Relaxed structures from a DFT study of a free-standing (011) film of 8 cation layers cut from monoclinic (P21/c) HfO2; with 3 HF taken up on each face per 37 Å² cell

They can include metastable forms, forms that only their symmetry keeps from distorting, and reference structures, such as a clean host or a free molecule. Many lattices were held, and may come from another functional. Learned potentials proposed many of the starting structures, and made any amorphous part.

A film (6 F, 6 H, 16 Hf and 32 O atoms), relaxed in r2SCAN+rVV10:
60
Lattice="5.0868 0 0 0.8486 7.3276 0 0 0 30.9" pbc="T T F"
H 1.004 6.012 6.992
H 4.963 4.951 7.247
O 0.853 5.082 7.219
F 1.325 0.906 7.359
F 3.422 4.421 7.462
H 5.064 2.921 8.103
F 3.468 0.071 8.763
O 0.57 2.968 8.866
Hf 2.161 4.509 8.992
Hf 1.687 1.033 9.268
O 1.639 6.453 9.34
O 2.921 2.657 9.682
O 3.841 5.004 10.067
Hf 5.08 6.525 10.57
O 0.184 1.182 10.778
Hf 4.544 3.159 10.866
O 1.057 4.547 10.965
O 2.59 0.335 11.118
O 3.374 3.592 12.425
O 5.705 6.546 12.563
Hf 1.338 0.699 12.66
O 0.637 2.705 12.783
Hf 1.712 4.641 12.993
O 2.947 6.197 13.448
O 2.973 1.242 13.761
Hf 4.186 2.785 14.245
O 5.249 4.732 14.464
Hf 4.598 6.751 14.535
O 0.227 0.878 14.64
O 2.505 3.839 14.805
O 3.4 7.189 16.099
O 4.828 2.822 16.264
Hf 1.306 4.276 16.369
O 5.742 6.295 16.44
Hf 0.869 0.914 16.659
O 2.082 2.458 17.143
O 2.957 4.83 17.456
Hf 4.192 6.386 17.912
O 4.419 0.994 18.121
Hf 3.717 3 18.244
O 5.286 4.481 18.341
O 1.682 0.109 18.479
O 2.467 3.364 19.786
O 4.848 6.481 19.939
Hf 0.512 0.541 20.038
O 4.873 2.517 20.126
Hf 0.826 4.503 20.333
O 2.065 6.024 20.836
O 2.135 1.044 21.223
Hf 3.371 2.666 21.636
O 4.267 4.574 21.562
Hf 3.744 6.518 21.912
O 4.487 0.73 22.038
F 1.592 3.63 22.142
H 5.079 0.778 22.801
F 2.482 6.607 23.441
F 3.749 2.797 23.543
O 5.05 5.943 23.685
H 0.94 6.073 23.657
H 4.9 5.011 23.908

A film (6 F, 6 H, 16 Hf and 32 O atoms), relaxed in r2SCAN+rVV10:
60
Lattice="5.0868 0 0 0.8486 7.3276 0 0 0 31.6" pbc="T T F"
H 1.255 4.661 6.993
H 5.001 4.814 7.835
O 0.895 4.865 7.86
F 1.497 1.057 8.052
F 3.4 4.316 8.125
H 5.089 2.877 8.855
F 3.489 0.042 9.491
O 0.57 2.915 9.636
Hf 2.181 4.457 9.709
Hf 1.703 0.981 9.981
O 1.634 6.402 9.989
O 2.92 2.61 10.444
O 3.874 4.952 10.734
Hf 5.101 6.48 11.276
O 0.189 1.125 11.504
Hf 4.568 3.116 11.589
O 1.079 4.529 11.677
O 2.581 0.242 11.831
O 3.405 3.606 13.143
O 5.711 6.508 13.282
Hf 1.346 0.664 13.375
O 0.654 2.68 13.485
Hf 1.723 4.616 13.711
O 2.939 6.176 14.205
O 3.004 1.219 14.435
Hf 4.198 2.768 14.956
O 5.256 4.712 15.186
Hf 4.614 6.736 15.247
O 0.244 0.869 15.35
O 2.499 3.786 15.517
O 3.427 7.215 16.812
O 4.833 2.808 16.977
Hf 1.313 4.267 17.082
O 5.757 6.291 17.146
Hf 0.879 0.91 17.371
O 2.078 2.458 17.883
O 2.981 4.829 18.137
Hf 4.204 6.389 18.62
O 4.426 0.995 18.837
Hf 3.729 3.004 18.953
O 5.299 4.489 19.049
O 1.681 0.088 19.187
O 2.485 3.393 20.495
O 4.856 6.485 20.649
Hf 0.519 0.549 20.746
O 4.885 2.529 20.832
Hf 0.834 4.514 21.044
O 2.067 6.037 21.56
O 2.152 1.056 21.914
Hf 3.381 2.68 22.342
O 4.275 4.587 22.278
Hf 3.755 6.533 22.619
O 4.497 0.747 22.743
F 1.596 3.634 22.849
H 5.089 0.795 23.507
F 2.501 6.646 24.154
F 3.748 2.804 24.251
O 5.071 5.961 24.387
H 0.96 6.103 24.363
H 4.931 5.029 24.607

A film (6 F, 6 H, 16 Hf and 32 O atoms), relaxed in r2SCAN+rVV10:
60
Lattice="5.0868 0 0 0.8486 7.3276 0 0 0 31.6" pbc="T T F"
H 1.016 5.994 7.001
O 0.872 5.064 7.228
H 4.983 4.926 7.254
F 1.352 0.9 7.363
F 3.443 4.387 7.464
H 5.089 2.906 8.109
F 3.497 0.065 8.768
O 0.595 2.954 8.873
Hf 2.187 4.495 8.997
Hf 1.712 1.02 9.273
O 1.666 6.441 9.339
O 2.941 2.644 9.7
O 3.872 4.991 10.06
Hf 5.108 6.513 10.573
O 0.208 1.17 10.784
Hf 4.573 3.149 10.871
O 1.086 4.54 10.969
O 2.609 0.308 11.122
O 3.411 3.604 12.431
O 5.731 6.535 12.569
Hf 1.365 0.691 12.665
O 0.667 2.699 12.782
Hf 1.738 4.633 12.998
O 2.963 6.192 13.479
O 3.015 1.235 13.739
Hf 4.216 2.782 14.248
O 5.273 4.729 14.473
Hf 4.63 6.752 14.538
O 0.261 0.881 14.643
O 2.516 3.803 14.808
O 3.448 7.235 16.106
O 4.855 2.819 16.268
Hf 1.333 4.279 16.374
O 5.775 6.302 16.436
Hf 0.897 0.918 16.665
O 2.09 2.468 17.198
O 3.015 4.835 17.409
Hf 4.224 6.398 17.914
O 4.443 1.013 18.138
Hf 3.754 3.021 18.247
O 5.329 4.497 18.343
O 1.674 0.057 18.474
O 2.551 3.466 19.803
O 4.881 6.487 19.931
Hf 0.534 0.569 20.037
O 4.929 2.548 20.139
Hf 0.862 4.538 20.341
O 2.065 6.072 20.914
O 2.239 1.093 21.083
Hf 3.427 2.697 21.639
O 4.324 4.619 21.576
Hf 3.747 6.57 21.911
O 4.526 0.729 22.075
F 1.637 3.625 22.142
H 0.114 0.633 22.778
F 2.571 7.171 23.4
F 3.828 2.936 23.555
H 4.529 4.723 23.806
O 4.596 5.7 23.845
H 4.073 5.998 24.599
